Relaxed surfaces of MgBe2Te3 (Cmc21)

Miller indices refer to the conventional cell with roughly a = 12.6 Å, b = 7.2 Å, c = 6.8 Å. A slab's termination, or an adsorbate's site, needn't be the most stable one. Unless it was free, the lattice is the bulk crystal's, which may come from another functional.

A (100) slab (8 Be, 4 Mg and 12 Te atoms), relaxed in r2SCAN:
24
Lattice="6.8224 0 0 0 7.2614 0 0 0 25.2333" pbc="T T F"
Te 0.971 2.509 7.044
Te 4.382 4.753 7.044
Be 3.175 2.884 7.82
Be 6.586 4.378 7.82
Mg 0.088 1.3 9.373
Mg 3.499 5.962 9.373
Te 4.111 1.441 9.497
Te 0.7 5.82 9.497
Be 3.446 2.461 11.661
Be 0.035 4.8 11.661
Te 0.969 2.521 11.752
Te 4.38 4.74 11.752
Te 4.38 1.11 13.482
Te 0.969 6.152 13.482
Be 0.035 1.17 13.572
Be 3.446 6.092 13.572
Te 0.7 2.189 15.737
Te 4.111 5.072 15.737
Mg 3.499 2.331 15.861
Mg 0.088 4.93 15.861
Be 6.586 0.747 17.413
Be 3.175 6.515 17.413
Te 4.382 1.122 18.189
Te 0.971 6.139 18.189

A (110) slab (8 Be, 4 Mg and 12 Te atoms), relaxed in r2SCAN with the first 8 atoms held:
24
Lattice="6.8224 0 0 0 7.2612 0 0 0 25.2242" pbc="T T F"
Te 0.931 3.266 11.536
Mg 0.021 0.627 11.59
Be 3.403 3.101 11.564
Te 4.068 0.734 11.776
Te 4.343 4.37 13.449
Be 6.814 4.264 13.578
Be 3.403 6.628 13.72
Te 0.931 6.522 13.849
Te 4.32 0.696 7.05
Te 0.915 2.93 7.477
Be 6.528 0.93 7.85
Be 3.211 2.56 7.95
Te 0.661 6.502 9.238
Be 0.001 4.11 9.409
Mg 3.449 6.682 9.351
Te 4.338 4.021 9.472
Te 0.651 2.899 15.52
Te 4.353 0.376 15.769
Be 0.042 0.501 15.792
Mg 3.437 3.048 15.793
Mg 6.516 4.668 17.432
Be 3.135 6.296 17.359
Te 0.956 7.018 17.927
Te 3.952 4.27 18.236

A (310) slab (12 Be, 6 Mg and 18 Te atoms), relaxed in r2SCAN:
36
Lattice="6.8224 0 0 0 12.577 0 0 0 23.06" pbc="T T F"
Te 0.521 5 6.961
Te 0.934 9.649 7.047
Te 0.946 1.038 7.432
Mg 3.047 5.151 7.788
Be 3.092 9.563 7.875
Be 3.197 0.98 8
Te 4.414 11.525 8.237
Mg 0.136 7.358 8.39
Be 0.141 11.517 8.4
Be 0.129 3.103 8.461
Te 4.419 2.93 8.648
Te 4.138 7.547 8.638
Te 0.999 3.36 10.781
Te 0.734 11.309 10.8
Be 3.471 3.221 10.937
Mg 3.516 11.485 10.936
Be 3.466 7.33 11.037
Te 0.985 7.321 11.107
Be 0.054 5.247 12.023
Te 4.397 5.256 11.953
Mg 0.105 1.092 12.124
Be 0.059 9.356 12.123
Te 4.146 1.268 12.26
Te 4.41 9.217 12.279
Te 0.727 5.03 14.422
Te 1.008 9.647 14.412
Be 3.54 9.474 14.599
Be 3.552 1.06 14.66
Mg 3.548 5.219 14.67
Te 1.003 1.052 14.823
Be 6.608 11.597 15.06
Be 6.503 3.014 15.185
Mg 6.458 7.426 15.272
Te 4.357 11.539 15.628
Te 4.345 2.928 16.013
Te 3.932 7.577 16.099

A (010) slab (12 Be, 6 Mg and 18 Te atoms), relaxed in r2SCAN:
36
Lattice="6.8224 0 0 0 12.5766 0 0 0 23.0041" pbc="T T F"
Te 4.35 2.343 7.036
Te 4.35 10.234 7.036
Te 3.933 6.288 7.298
Be 6.506 2.106 7.834
Mg 6.548 6.288 7.848
Be 6.506 10.471 7.834
Te 0.757 0 8.183
Mg 3.602 0 8.302
Be 3.535 4.163 8.457
Be 3.535 8.413 8.457
Te 0.993 3.961 8.604
Te 0.993 8.615 8.604
Te 4.404 3.993 10.781
Te 4.404 8.583 10.781
Be 0.054 4.14 10.903
Be 0.054 8.436 10.903
Mg 0.098 0 10.953
Te 4.134 0 11.084
Te 0.723 6.288 11.92
Be 3.465 2.148 12.101
Mg 3.509 6.288 12.051
Be 3.465 10.428 12.101
Te 0.993 2.295 12.223
Te 0.993 10.282 12.223
Te 4.405 2.327 14.4
Te 4.405 10.25 14.4
Be 0.124 2.125 14.547
Be 0.124 10.452 14.547
Mg 0.191 6.288 14.702
Te 4.169 6.288 14.821
Mg 3.137 0 15.156
Be 3.095 4.183 15.17
Be 3.095 8.394 15.17
Te 0.522 0 15.706
Te 0.938 3.945 15.968
Te 0.938 8.631 15.968
